Relaxed crystal structures

Nb4C3 (R-3m), relaxed in r2SCAN:
{"group": "R-3m", "cell": {"a": 3.152, "c": 30.484}, "sites": [["Nb", "6c", 0, 0, 0.1254], ["Nb", "6c", 0, 0, 0.2897], ["C", "3a", 0, 0, 0], ["C", "6c", 0, 0, 0.4198]]}

Nb4ZnC3 (P63/mmc), relaxed in r2SCAN:
{"group": "P6_3/mmc", "cell": {"a": 3.147, "c": 24.01}, "sites": [["Nb", "4e", 0, 0, 0.1586], ["Nb", "4f", "1/3", "2/3", 0.0557], ["Zn", "2c", "1/3", "2/3", 0.25], ["C", "2a", 0, 0, 0], ["C", "4f", "1/3", "2/3", 0.6102]]}
